Relaxed structures from a DFT study of an adlayer of atomic F on Hf/N-terminated HfN(100)

They can include metastable forms and reference structures, such as a clean host or a free molecule. Learned potentials proposed many of the starting structures, and made any amorphous part.

A slab (F14Hf40N40), relaxed in rev-vdW-DF2 with the first 40 atoms held:
94
Lattice="10.1277 0 0 0 10.1277 0 0 0 22.5" pbc="T T F"
N 0.01 0 6
Hf 5.074 0 6
N 3.048 1.013 6
Hf 8.112 1.013 6
Hf 1.023 2.026 6
N 6.087 2.026 6
Hf 4.061 3.038 6
N 9.125 3.038 6
N 2.035 4.051 6
Hf 7.099 4.051 6
Hf 0.01 5.064 6
N 5.074 5.064 6
Hf 3.048 6.077 6
N 8.112 6.077 6
N 1.023 7.089 6
Hf 6.087 7.089 6
N 4.061 8.102 6
Hf 9.125 8.102 6
Hf 2.035 9.115 6
N 7.099 9.115 6
Hf 0.01 0 8.265
N 5.074 0 8.265
Hf 3.048 1.013 8.265
N 8.112 1.013 8.265
N 1.023 2.026 8.265
Hf 6.087 2.026 8.265
N 4.061 3.038 8.265
Hf 9.125 3.038 8.265
Hf 2.035 4.051 8.265
N 7.099 4.051 8.265
N 0.01 5.064 8.265
Hf 5.074 5.064 8.265
N 3.048 6.077 8.265
Hf 8.112 6.077 8.265
Hf 1.023 7.089 8.265
N 6.087 7.089 8.265
Hf 4.061 8.102 8.265
N 9.125 8.102 8.265
N 2.035 9.115 8.265
Hf 7.099 9.115 8.265
Hf 8.141 1.004 10.549
Hf 7.111 4.045 10.545
N 2.039 4.058 10.525
Hf 6.053 7.101 10.544
Hf 9.122 8.072 10.545
Hf 5.071 0.022 10.555
Hf 1.042 2.032 10.584
N 6.106 2.035 10.601
N 9.137 3.022 10.627
Hf 4.056 3.067 10.556
Hf 0.018 5.029 10.592
N 5.063 5.078 10.65
Hf 3.024 6.086 10.584
N 8.096 6.063 10.612
N 4.05 8.122 10.578
Hf 2.035 9.115 10.61
N 7.094 9.112 10.633
N 0.016 10.108 10.638
N 3.058 1.027 10.658
N 1.012 7.074 10.652
N 5.127 0.107 12.646
N 7.101 4.049 12.64
N 9.077 7.987 12.639
N 8.134 0.974 12.656
N 1.116 2.089 12.68
N 4.116 3.08 12.676
N 10.108 5.021 12.703
N 3.015 6.093 12.697
N 6.03 7.13 12.662
N 2.013 9.088 12.707
Hf 3.109 1.172 13.134
Hf 4.983 5.116 13.088
Hf 7.046 9.099 13.052
Hf 6.234 2.093 13.165
Hf 7.99 5.996 13.162
Hf 0.978 6.999 13.17
Hf 9.293 2.897 13.266
Hf 10.043 9.896 13.322
Hf 4.052 8.3 13.443
Hf 2.05 4.098 13.725
F 7.793 2.64 14.645
F 6.335 5.494 14.59
F 8.298 9.399 14.62
F 9.969 1.151 14.734
F 0.578 8.405 14.681
F 5.8 8.76 14.65
F 3.415 9.986 14.664
F 5.337 1.837 14.842
F 2.622 2.376 14.776
F 0.337 3.587 14.836
F 3.806 4.645 14.753
F 1.456 5.816 14.793
F 8.835 6.264 14.861
F 3.606 7.402 15.054

A slab (F14Hf40N40), relaxed in rev-vdW-DF2 with the first 40 atoms held:
94
Lattice="10.1277 0 0 0 10.1277 0 0 0 22.5" pbc="T T F"
N 0.01 0 6
Hf 5.074 0 6
N 3.048 1.013 6
Hf 8.112 1.013 6
Hf 1.023 2.026 6
N 6.087 2.026 6
Hf 4.061 3.038 6
N 9.125 3.038 6
N 2.035 4.051 6
Hf 7.099 4.051 6
Hf 0.01 5.064 6
N 5.074 5.064 6
Hf 3.048 6.077 6
N 8.112 6.077 6
N 1.023 7.089 6
Hf 6.087 7.089 6
N 4.061 8.102 6
Hf 9.125 8.102 6
Hf 2.035 9.115 6
N 7.099 9.115 6
Hf 0.01 0 8.265
N 5.074 0 8.265
Hf 3.048 1.013 8.265
N 8.112 1.013 8.265
N 1.023 2.026 8.265
Hf 6.087 2.026 8.265
N 4.061 3.038 8.265
Hf 9.125 3.038 8.265
Hf 2.035 4.051 8.265
N 7.099 4.051 8.265
N 0.01 5.064 8.265
Hf 5.074 5.064 8.265
N 3.048 6.077 8.265
Hf 8.112 6.077 8.265
Hf 1.023 7.089 8.265
N 6.087 7.089 8.265
Hf 4.061 8.102 8.265
N 9.125 8.102 8.265
N 2.035 9.115 8.265
Hf 7.099 9.115 8.265
Hf 8.082 1.015 10.54
Hf 1.032 2.002 10.533
Hf 7.09 4.075 10.533
Hf 0.039 5.062 10.539
N 4.061 8.102 10.523
Hf 9.125 8.102 10.542
Hf 5.047 -0.001 10.607
N 3.039 0.995 10.633
N 6.077 2.039 10.643
Hf 4.061 3.038 10.612
N 9.125 3.038 10.628
N 2.045 4.038 10.642
N 5.083 5.082 10.633
Hf 3.075 6.078 10.608
N 8.123 6.091 10.642
N 1.037 7.071 10.619
Hf 6.075 7.131 10.586
Hf 2.048 9.074 10.586
N 7.086 9.133 10.62
N -0.001 10.114 10.642
N 8.105 1.042 12.646
N 1.003 1.954 12.62
N 7.119 4.123 12.619
N 0.018 5.035 12.645
N 9.131 8.1 12.647
N 4.061 3.038 12.704
N 3.146 6.122 12.701
N 6.094 7.174 12.695
N 2.029 9.031 12.695
N 4.975 10.081 12.701
Hf 9.126 3.038 13.049
Hf 8.235 6.165 13.085
Hf 10.015 10.038 13.085
Hf 2.914 0.871 13.264
Hf 6.128 2.241 13.291
Hf 1.995 3.838 13.291
Hf 5.208 5.207 13.265
Hf 1.16 6.916 13.311
Hf 6.957 9.29 13.311
Hf 4.059 8.102 13.682
F 7.874 2.752 14.612
F 0.248 3.325 14.613
F 9.677 6.632 14.643
F 8.571 9.57 14.64
F 1.009 0.309 14.672
F 6.322 0.829 14.707
F 2.659 2.396 14.705
F 5.463 3.682 14.704
F 1.8 5.249 14.707
F 7.112 5.767 14.672
F 4.569 6.358 14.84
F 3.552 9.848 14.84
F 2.328 7.653 14.851
F 5.791 8.552 14.852

A slab (F16Hf40N40), relaxed in rev-vdW-DF2 with the first 40 atoms held:
96
Lattice="10.1277 0 0 0 10.1277 0 0 0 22.5" pbc="T T F"
N 0.01 0 6
Hf 5.074 0 6
N 3.048 1.013 6
Hf 8.112 1.013 6
Hf 1.023 2.026 6
N 6.087 2.026 6
Hf 4.061 3.038 6
N 9.125 3.038 6
N 2.035 4.051 6
Hf 7.099 4.051 6
Hf 0.01 5.064 6
N 5.074 5.064 6
Hf 3.048 6.077 6
N 8.112 6.077 6
N 1.023 7.089 6
Hf 6.087 7.089 6
N 4.061 8.102 6
Hf 9.125 8.102 6
Hf 2.035 9.115 6
N 7.099 9.115 6
Hf 0.01 0 8.265
N 5.074 0 8.265
Hf 3.048 1.013 8.265
N 8.112 1.013 8.265
N 1.023 2.026 8.265
Hf 6.087 2.026 8.265
N 4.061 3.038 8.265
Hf 9.125 3.038 8.265
Hf 2.035 4.051 8.265
N 7.099 4.051 8.265
N 0.01 5.064 8.265
Hf 5.074 5.064 8.265
N 3.048 6.077 8.265
Hf 8.112 6.077 8.265
Hf 1.023 7.089 8.265
N 6.087 7.089 8.265
Hf 4.061 8.102 8.265
N 9.125 8.102 8.265
N 2.035 9.115 8.265
Hf 7.099 9.115 8.265
N 9.125 3.038 10.498
N 4.061 8.102 10.498
N 0 0.001 10.615
N 3.058 1.012 10.615
Hf 8.102 1.033 10.62
Hf 1.003 2.015 10.62
N 6.088 2.036 10.615
Hf 4.061 3.038 10.594
N 2.035 4.041 10.615
Hf 7.12 4.061 10.62
Hf 0.02 5.044 10.62
N 5.064 5.065 10.615
Hf 3.038 6.097 10.62
N 8.122 6.076 10.615
N 1.024 7.099 10.615
Hf 6.066 7.079 10.62
Hf 9.125 8.102 10.594
Hf 2.056 9.125 10.62
N 7.099 9.105 10.615
Hf 5.084 10.107 10.62
N 8.084 1.092 12.691
N 0.944 1.997 12.691
N 4.061 3.039 12.66
N 7.179 4.08 12.691
N 0.039 4.985 12.691
N 3.02 6.156 12.691
N 6.008 7.061 12.691
N 9.125 8.102 12.661
N 2.115 9.144 12.691
N 5.103 10.049 12.691
Hf 9.971 0.06 13.299
Hf 3.216 0.954 13.298
Hf 6.146 2.193 13.298
Hf 1.976 3.885 13.298
Hf 4.907 5.124 13.299
Hf 8.279 6.018 13.299
Hf 1.082 7.257 13.299
Hf 7.04 8.948 13.299
Hf 9.126 3.039 13.719
Hf 4.061 8.103 13.719
F 4.926 1.481 14.703
F 2.503 2.174 14.703
F 5.62 3.904 14.703
F 3.198 4.597 14.703
F 9.989 6.544 14.704
F 7.566 7.238 14.704
F 0.556 8.967 14.704
F 8.261 9.661 14.704
F 9.83 1.416 14.851
F 7.502 2.334 14.851
F 0.621 3.744 14.851
F 8.421 4.662 14.851
F 4.766 6.48 14.851
F 2.438 7.398 14.851
F 5.684 8.808 14.851
F 3.357 9.726 14.851

A slab (F16Hf40N40), relaxed in rev-vdW-DF2 with the first 40 atoms held:
96
Lattice="10.1277 0 0 0 10.1277 0 0 0 22.5" pbc="T T F"
N 0.01 0 6
Hf 5.074 0 6
N 3.048 1.013 6
Hf 8.112 1.013 6
Hf 1.023 2.026 6
N 6.087 2.026 6
Hf 4.061 3.038 6
N 9.125 3.038 6
N 2.035 4.051 6
Hf 7.099 4.051 6
Hf 0.01 5.064 6
N 5.074 5.064 6
Hf 3.048 6.077 6
N 8.112 6.077 6
N 1.023 7.089 6
Hf 6.087 7.089 6
N 4.061 8.102 6
Hf 9.125 8.102 6
Hf 2.035 9.115 6
N 7.099 9.115 6
Hf 0.01 0 8.265
N 5.074 0 8.265
Hf 3.048 1.013 8.265
N 8.112 1.013 8.265
N 1.023 2.026 8.265
Hf 6.087 2.026 8.265
N 4.061 3.038 8.265
Hf 9.125 3.038 8.265
Hf 2.035 4.051 8.265
N 7.099 4.051 8.265
N 0.01 5.064 8.265
Hf 5.074 5.064 8.265
N 3.048 6.077 8.265
Hf 8.112 6.077 8.265
Hf 1.023 7.089 8.265
N 6.087 7.089 8.265
Hf 4.061 8.102 8.265
N 9.125 8.102 8.265
N 2.035 9.115 8.265
Hf 7.099 9.115 8.265
N 5.066 5.081 10.437
N 8.162 6.1 10.405
Hf 0.993 2.032 10.523
Hf 4.082 3.047 10.516
Hf 0.029 5.082 10.548
N 7.051 9.025 10.501
N 3.025 1.011 10.605
N 9.107 3.058 10.648
N 2.075 4.075 10.598
Hf 3.107 6.118 10.561
N 1.036 7.099 10.636
N 4.1 8.087 10.572
Hf 9.091 8.092 10.623
Hf 2.006 9.121 10.555
Hf 5.067 10.066 10.572
N 10.117 10.126 10.566
Hf 8.088 0.953 10.734
N 6.09 2.034 10.678
Hf 7.109 4.131 10.799
Hf 6.153 6.976 11.051
N 6.812 5.335 12.506
N 1.05 2.089 12.624
N 3.988 3.011 12.602
N 0.237 5.081 12.641
N 4.909 0.07 12.71
N 8.06 0.472 12.714
N 3.116 6.13 12.723
N 9.155 7.961 12.729
N 1.972 9.15 12.672
F 7.513 2.988 12.796
Hf 2.866 1.017 13.056
Hf 2.255 4.166 13.059
Hf 0.931 7.093 13.1
N 5.828 7.523 13.057
Hf 5.691 2.003 13.286
Hf 9.543 3.257 13.34
Hf 10.035 0.03 13.427
Hf 3.836 8.164 13.547
Hf 6.709 9.329 13.723
Hf 5.098 5.381 13.852
Hf 8.059 6.411 13.891
F 4.067 1.56 14.649
F 5.823 3.571 14.622
F 1.689 0.634 14.662
F 9.387 1.715 14.664
F 1.006 3.706 14.669
F 3.407 4.424 14.746
F 8.543 4.485 14.658
F 2.092 7.685 14.715
F 9.952 6.557 14.8
F 6.556 0.94 14.875
F 4.896 9.109 15.024
F 4.278 6.764 15.085
F 7.583 8.095 15.099
F 9.762 9.298 15.091
F 6.561 5.864 15.23

A slab (F16Hf40N40), relaxed in rev-vdW-DF2 with the first 40 atoms held:
96
Lattice="10.1277 0 0 0 10.1277 0 0 0 22.5" pbc="T T F"
N 0.01 0 6
Hf 5.074 0 6
N 3.048 1.013 6
Hf 8.112 1.013 6
Hf 1.023 2.026 6
N 6.087 2.026 6
Hf 4.061 3.038 6
N 9.125 3.038 6
N 2.035 4.051 6
Hf 7.099 4.051 6
Hf 0.01 5.064 6
N 5.074 5.064 6
Hf 3.048 6.077 6
N 8.112 6.077 6
N 1.023 7.089 6
Hf 6.087 7.089 6
N 4.061 8.102 6
Hf 9.125 8.102 6
Hf 2.035 9.115 6
N 7.099 9.115 6
Hf 0.01 0 8.265
N 5.074 0 8.265
Hf 3.048 1.013 8.265
N 8.112 1.013 8.265
N 1.023 2.026 8.265
Hf 6.087 2.026 8.265
N 4.061 3.038 8.265
Hf 9.125 3.038 8.265
Hf 2.035 4.051 8.265
N 7.099 4.051 8.265
N 0.01 5.064 8.265
Hf 5.074 5.064 8.265
N 3.048 6.077 8.265
Hf 8.112 6.077 8.265
Hf 1.023 7.089 8.265
N 6.087 7.089 8.265
Hf 4.061 8.102 8.265
N 9.125 8.102 8.265
N 2.035 9.115 8.265
Hf 7.099 9.115 8.265
N 2.053 4.064 10.547
N 5.061 5.081 10.548
N 1.036 7.072 10.547
N 4.044 8.089 10.548
Hf 5.064 0.003 10.581
N 3.048 1.013 10.631
Hf 8.112 1.013 10.572
Hf 1.033 2.022 10.582
N 6.09 2.039 10.602
N 9.138 3.035 10.602
Hf 4.073 3.071 10.635
Hf 7.103 4.061 10.582
Hf 0.042 5.053 10.636
N 8.112 6.076 10.633
Hf 6.054 7.101 10.635
Hf 9.121 8.092 10.581
Hf 2.024 9.082 10.636
N 7.087 9.119 10.602
N 0.007 10.115 10.602
Hf 3.048 6.076 10.755
N 5.023 0.013 12.647
N 8.112 1.014 12.648
N 1.074 2.014 12.647
N 7.112 4.102 12.648
N 9.115 8.05 12.647
N 4.111 3.026 12.721
N 0 5.015 12.721
N 6.098 7.139 12.721
N 1.987 9.125 12.721
N 3.047 6.078 12.82
Hf 3.049 1.014 13.104
Hf 8.112 6.077 13.103
Hf 6.207 2.186 13.271
Hf 9.284 2.917 13.271
Hf 6.936 9.236 13.271
Hf 10.017 9.966 13.27
Hf 4.027 8.146 13.649
Hf 2.065 4.006 13.651
Hf 5.119 5.095 13.651
Hf 0.977 7.057 13.65
F 6.333 0.85 14.71
F 9.89 1.175 14.708
F 2.602 2.197 14.717
F 7.949 2.791 14.711
F 6.928 5.631 14.717
F 9.294 6.521 14.717
F 8.274 9.361 14.709
F 3.492 9.958 14.716
F 5.64 3.429 14.806
F 0.4 3.485 14.806
F 0.457 8.724 14.805
F 5.692 8.668 14.806
F 3.549 4.462 14.942
F 1.433 5.575 14.944
F 4.663 6.577 14.943
F 2.546 7.692 14.943

A slab (F16Hf40N40), relaxed in rev-vdW-DF2 with the first 40 atoms held:
96
Lattice="10.1277 0 0 0 10.1277 0 0 0 22.5" pbc="T T F"
N 0.01 0 6
Hf 5.074 0 6
N 3.048 1.013 6
Hf 8.112 1.013 6
Hf 1.023 2.026 6
N 6.087 2.026 6
Hf 4.061 3.038 6
N 9.125 3.038 6
N 2.035 4.051 6
Hf 7.099 4.051 6
Hf 0.01 5.064 6
N 5.074 5.064 6
Hf 3.048 6.077 6
N 8.112 6.077 6
N 1.023 7.089 6
Hf 6.087 7.089 6
N 4.061 8.102 6
Hf 9.125 8.102 6
Hf 2.035 9.115 6
N 7.099 9.115 6
Hf 0.01 0 8.265
N 5.074 0 8.265
Hf 3.048 1.013 8.265
N 8.112 1.013 8.265
N 1.023 2.026 8.265
Hf 6.087 2.026 8.265
N 4.061 3.038 8.265
Hf 9.125 3.038 8.265
Hf 2.035 4.051 8.265
N 7.099 4.051 8.265
N 0.01 5.064 8.265
Hf 5.074 5.064 8.265
N 3.048 6.077 8.265
Hf 8.112 6.077 8.265
Hf 1.023 7.089 8.265
N 6.087 7.089 8.265
Hf 4.061 8.102 8.265
N 9.125 8.102 8.265
N 2.035 9.115 8.265
Hf 7.099 9.115 8.265
N 5.061 5.071 10.416
N 8.159 6.109 10.425
Hf 0.989 2.03 10.52
Hf 4.073 3.032 10.531
Hf 0.037 5.102 10.543
N 7.057 9.025 10.46
N 10.101 0.003 10.638
N 3.019 1.01 10.594
N 2.077 4.072 10.592
Hf 3.125 6.11 10.562
N 1.048 7.105 10.621
N 4.123 8.072 10.597
Hf 9.093 8.104 10.624
Hf 2.013 9.118 10.554
Hf 5.063 10.05 10.601
Hf 8.048 0.963 10.693
N 6.067 2.029 10.668
N 9.108 3.077 10.67
Hf 7.089 4.137 10.788
Hf 6.164 7 11.078
N 6.728 5.319 12.489
N 1.041 2.087 12.61
N 3.996 2.995 12.617
N 0.264 5.13 12.623
N 2.039 9.109 12.644
N 4.84 0.047 12.731
N 7.869 0.49 12.678
N 3.181 6.11 12.714
F 7.477 3.009 12.769
N 9.222 8.045 12.755
Hf 2.26 4.154 13.047
Hf 2.794 0.963 13.106
Hf 1.008 7.129 13.122
N 6.072 7.654 13.08
Hf 5.702 1.89 13.238
Hf 9.524 3.302 13.242
Hf 9.884 0.052 13.261
Hf 3.99 8.167 13.485
Hf 8.04 6.41 13.824
Hf 5.095 5.242 13.883
Hf 6.905 9.334 14.091
F 1.403 0.458 14.614
F 9.308 1.811 14.554
F 5.766 3.442 14.629
F 0.991 3.703 14.622
F 8.578 4.521 14.595
F 3.911 1.477 14.696
F 2.203 7.721 14.704
F 3.367 4.402 14.776
F 9.984 6.638 14.78
F 8.917 9.629 14.934
F 6.485 1.025 14.969
F 4.374 6.75 15.024
F 4.999 9.083 15.073
F 6.566 5.69 15.192
F 7.582 7.797 15.3

A slab (F20Hf40N40), relaxed in rev-vdW-DF2 with the first 40 atoms held:
100
Lattice="10.1277 0 0 0 10.1277 0 0 0 22.5" pbc="T T F"
N 0.01 0 6
Hf 5.074 0 6
N 3.048 1.013 6
Hf 8.112 1.013 6
Hf 1.023 2.026 6
N 6.087 2.026 6
Hf 4.061 3.038 6
N 9.125 3.038 6
N 2.035 4.051 6
Hf 7.099 4.051 6
Hf 0.01 5.064 6
N 5.074 5.064 6
Hf 3.048 6.077 6
N 8.112 6.077 6
N 1.023 7.089 6
Hf 6.087 7.089 6
N 4.061 8.102 6
Hf 9.125 8.102 6
Hf 2.035 9.115 6
N 7.099 9.115 6
Hf 0.01 0 8.265
N 5.074 0 8.265
Hf 3.048 1.013 8.265
N 8.112 1.013 8.265
N 1.023 2.026 8.265
Hf 6.087 2.026 8.265
N 4.061 3.038 8.265
Hf 9.125 3.038 8.265
Hf 2.035 4.051 8.265
N 7.099 4.051 8.265
N 0.01 5.064 8.265
Hf 5.074 5.064 8.265
N 3.048 6.077 8.265
Hf 8.112 6.077 8.265
Hf 1.023 7.089 8.265
N 6.087 7.089 8.265
Hf 4.061 8.102 8.265
N 9.125 8.102 8.265
N 2.035 9.115 8.265
Hf 7.099 9.115 8.265
N 2.051 4.01 10.419
N 8.12 5.994 10.381
N 1.027 7.157 10.389
N 3.056 1.041 10.456
N 6.129 2.024 10.504
N 9.168 3.083 10.486
N 0.004 0.038 10.574
Hf 5.082 0.012 10.59
N 5.049 5.03 10.603
Hf 6.072 7.038 10.622
N 4.008 8.116 10.567
N 7.092 9.107 10.609
Hf 2.012 9.177 10.605
Hf 1.05 2.104 10.681
Hf 4.092 3.01 10.699
Hf 8.145 1.07 10.829
Hf 7.161 4.027 10.756
Hf 2.869 6.029 10.818
Hf 9.14 7.948 10.83
Hf 0.009 5.132 11.406
N 1.797 5.623 12.529
N 9.483 6.868 12.532
F 4.044 6.526 12.605
N 6.539 6.904 12.553
F 8.818 9.155 12.646
N 5.03 0.014 12.695
N 4.234 2.883 12.718
N 2.035 9.415 12.662
N 8.195 1.476 12.782
N 1.247 2.092 12.788
N 7.054 4.015 12.846
Hf 6.799 8.875 13.232
N 9.764 4.462 13.334
Hf 5.189 4.874 13.327
Hf 3.756 8.472 13.274
Hf 0.236 0.304 13.38
Hf 6.138 1.937 13.617
Hf 3.16 1.22 13.708
Hf 1.705 3.964 13.911
Hf 8.028 5.887 13.868
Hf 0.8 6.836 14.059
Hf 8.875 2.898 14.382
F 3.506 4.975 14.454
F 5.335 8.142 14.529
F 0.273 8.719 14.614
F 6.841 0.101 14.675
F 2.678 7.392 14.651
F 7.806 7.882 14.658
F 5.464 3.576 14.829
F 1.531 0.688 14.908
F 6.141 5.851 14.855
F 3.484 9.624 14.882
F 9.341 0.939 15.027
F 4.784 1.36 15.008
F 2.818 2.703 15.088
F 9.433 6.456 15.344
F 7.236 2.252 15.356
F 0.432 3.098 15.449
F 8.13 4.468 15.444
F 1.385 5.367 15.386

A slab (F20Hf40N40), relaxed in rev-vdW-DF2 with the first 40 atoms held:
100
Lattice="10.1277 0 0 0 10.1277 0 0 0 22.5" pbc="T T F"
N 0.01 0 6
Hf 5.074 0 6
N 3.048 1.013 6
Hf 8.112 1.013 6
Hf 1.023 2.026 6
N 6.087 2.026 6
Hf 4.061 3.038 6
N 9.125 3.038 6
N 2.035 4.051 6
Hf 7.099 4.051 6
Hf 0.01 5.064 6
N 5.074 5.064 6
Hf 3.048 6.077 6
N 8.112 6.077 6
N 1.023 7.089 6
Hf 6.087 7.089 6
N 4.061 8.102 6
Hf 9.125 8.102 6
Hf 2.035 9.115 6
N 7.099 9.115 6
Hf 0.01 0 8.265
N 5.074 0 8.265
Hf 3.048 1.013 8.265
N 8.112 1.013 8.265
N 1.023 2.026 8.265
Hf 6.087 2.026 8.265
N 4.061 3.038 8.265
Hf 9.125 3.038 8.265
Hf 2.035 4.051 8.265
N 7.099 4.051 8.265
N 0.01 5.064 8.265
Hf 5.074 5.064 8.265
N 3.048 6.077 8.265
Hf 8.112 6.077 8.265
Hf 1.023 7.089 8.265
N 6.087 7.089 8.265
Hf 4.061 8.102 8.265
N 9.125 8.102 8.265
N 2.035 9.115 8.265
Hf 7.099 9.115 8.265
N 2.938 1.124 10.409
N 9.132 3.113 10.43
N 4.054 8.028 10.429
N 0.12 10.017 10.409
N 1.993 4.067 10.516
N 5.036 5.08 10.452
N 8.15 6.061 10.453
N 1.065 7.075 10.517
N 6.053 2.085 10.619
Hf 7.119 4.093 10.624
Hf 6.067 7.048 10.624
N 7.132 9.056 10.619
Hf 5.03 0.01 10.72
Hf 8.156 1.003 10.718
Hf 3.967 3.088 10.685
Hf 9.219 8.054 10.686
Hf 0.024 5.037 10.82
Hf 3.034 6.104 10.822
Hf 0.887 1.956 11.023
Hf 2.171 9.184 11.025
N 9.193 1.27 12.409
N 3.99 9.869 12.409
F 6.59 0.506 12.484
N 4.084 3.36 12.732
N 7.065 4.218 12.678
N 6.12 6.924 12.678
N 9.101 7.787 12.734
N 0.015 4.943 12.867
N 3.04 6.202 12.868
N 1.41 2.159 12.991
N 1.645 8.988 12.995
Hf 5.996 2.46 13.156
Hf 7.186 8.683 13.158
Hf 5.077 5.282 13.725
Hf 8.107 5.86 13.724
Hf 9.398 2.954 13.781
Hf 2.216 4.086 13.821
Hf 0.84 7.057 13.822
Hf 3.784 8.19 13.786
Hf 3.03 1.025 13.902
Hf 0.02 10.115 13.905
F 7.546 2.087 14.353
F 5.636 9.055 14.356
F 5.009 1.255 14.453
F 8.17 9.888 14.458
F 5.626 3.534 14.804
F 7.557 7.608 14.805
F 8.484 4.23 15.025
F 1.528 5.571 15.042
F 4.7 6.912 15.027
F 0.73 3.451 15.121
F 3.677 4.795 15.109
F 6.592 5.571 15.065
F 9.507 6.347 15.108
F 2.325 7.692 15.124
F 1.526 0.508 15.186
F 9.605 1.496 15.204
F 2.992 2.596 15.152
F 0.062 8.545 15.156
F 3.575 9.649 15.206
